Relaxed structures: P63mc AlN(11-20) on F-43m BeSe(100)

1 cell of AlN(11-20) on 2 of BeSe(100), with [1-100] along [001]; the film is strained by +3.7% and −4.0% in the plane and +0.6% along its normal. The learned potential PET-MAD placed the film on the substrate, for up to three pairs of terminations. DFT then relaxed up to 6 Å on each side of the interface, with the rest of the substrate held and the rest of the film rigid, and the same atoms of each slab alone.

The interface (24 Al, 14 Be, 24 N and 14 Se atoms), relaxed in r2SCAN+rVV10:
76
Lattice="3.6455 3.6455 0 -3.6455 3.6455 0 0 0 48" pbc="T T F"
Se -1.821 3.479 6.631
Se 1.823 3.814 6.63
Be -1.81 5.47 6.555
Be -3.644 3.646 7.967
Be 0.001 3.641 7.969
Se 0.007 1.82 9.276
Se -0.006 5.467 9.273
Be -1.823 1.823 10.552
Be 1.823 1.823 10.561
Se -1.823 3.646 11.836
Se 1.823 3.646 11.836
Be 0 0 13.124
Be 0 3.646 13.124
Se 0 1.823 14.413
Se 0 5.468 14.413
Be -1.823 1.823 15.702
Be 1.823 1.823 15.702
Se -1.823 3.646 16.991
Se 1.823 3.646 16.991
Be 0.003 0.022 18.262
Be -0.004 3.625 18.276
Se 0.004 5.482 19.508
Se -0.013 1.81 19.59
Be -1.753 5.459 20.808
Be 1.731 5.425 20.865
Se -1.761 3.678 22.067
Se 1.827 3.608 22.154
Be -0.012 2.824 23.033
N -0.147 1.828 24.288
Al -2.62 3.979 24.382
Al 1.765 4.754 24.432
N 0.417 5.934 24.458
Al -0.064 2.855 25.897
N 1.651 3.594 25.892
N -1.474 4.158 25.88
Al -0.674 5.839 25.893
N -0.203 1.782 27.443
Al -2.513 4.029 27.457
Al 1.738 4.65 27.466
N 0.354 5.978 27.489
Al -0.089 2.818 29.021
N 1.611 3.595 29.023
N -1.468 4.162 29.022
Al -0.691 5.862 29.03
N -0.216 1.768 30.587
Al -2.511 4.043 30.587
Al 1.73 4.638 30.587
N 0.359 5.989 30.587
Al -0.093 2.815 32.147
N 1.606 3.591 32.148
N -1.464 4.166 32.147
Al -0.688 5.866 32.147
N -0.216 1.768 33.708
Al -2.511 4.043 33.708
Al 1.73 4.638 33.708
N 0.359 5.989 33.708
Al -0.093 2.815 35.268
N 1.606 3.591 35.268
N -1.464 4.166 35.268
Al -0.688 5.866 35.268
N -0.214 1.766 36.825
Al -2.514 4.042 36.823
Al 1.731 4.641 36.822
N 0.361 5.987 36.824
Al -0.089 2.821 38.366
N 1.612 3.598 38.385
N -1.471 4.162 38.385
Al -0.693 5.863 38.366
N -0.207 1.759 39.946
N 0.369 5.981 39.946
Al -2.512 4.025 39.981
Al 1.749 4.64 39.981
Al -0.057 2.999 41.313
Al -0.871 5.831 41.313
N 1.637 3.552 41.479
N -1.423 4.136 41.478

The strained slab of P63mc AlN(11-20) alone (24 Al and 24 N atoms), relaxed in r2SCAN+rVV10:
48
Lattice="3.6455 3.6455 0 -3.6455 3.6455 0 0 0 30.24" pbc="T T F"
N -0.189 1.733 6.545
N 0.393 5.96 6.545
Al -2.694 4.01 6.711
Al 1.762 4.82 6.711
Al -0.074 2.815 8.05
Al -0.689 5.846 8.049
N 1.617 3.584 8.089
N -1.458 4.155 8.089
N -0.211 1.777 9.652
Al -2.515 4.038 9.666
Al 1.733 4.641 9.666
N 0.349 5.983 9.652
Al -0.092 2.815 11.215
N 1.608 3.591 11.219
N -1.465 4.163 11.219
Al -0.689 5.863 11.215
N -0.217 1.767 12.78
Al -2.512 4.043 12.78
Al 1.729 4.638 12.78
N 0.358 5.988 12.779
Al -0.094 2.815 14.34
N 1.605 3.59 14.34
N -1.464 4.165 14.34
Al -0.689 5.865 14.34
N -0.217 1.767 15.9
Al -2.512 4.043 15.9
Al 1.729 4.638 15.9
N 0.358 5.988 15.9
Al -0.094 2.815 17.46
N 1.605 3.59 17.461
N -1.464 4.165 17.46
Al -0.689 5.865 17.46
N -0.215 1.766 19.017
Al -2.515 4.042 19.015
Al 1.73 4.641 19.015
N 0.36 5.987 19.016
Al -0.09 2.821 20.558
N 1.611 3.598 20.578
N -1.472 4.161 20.577
Al -0.694 5.862 20.558
N -0.208 1.759 22.138
N 0.368 5.98 22.138
Al -2.513 4.024 22.174
Al 1.748 4.639 22.173
Al -0.058 2.999 23.506
Al -0.873 5.831 23.505
N 1.636 3.552 23.671
N -1.424 4.136 23.67
